Relaxed crystal structures

Y3AlO6 (P21/c), relaxed in r2SCAN:
{"group": "P2_1/n", "cell": {"a": 5.387, "b": 5.671, "c": 7.906, "beta": 89}, "sites": [["Al", "2a", 0, 0, 0], ["Y", "2d", 0, 0, 0.5], ["Y", "4e", 0.5215, 0.9395, 0.2489], ["O", "4e", 0.1269, 0.056, 0.2298], ["O", "4e", 0.7153, 0.1792, 0.0614], ["O", "4e", 0.1728, 0.2863, 0.9282]]}
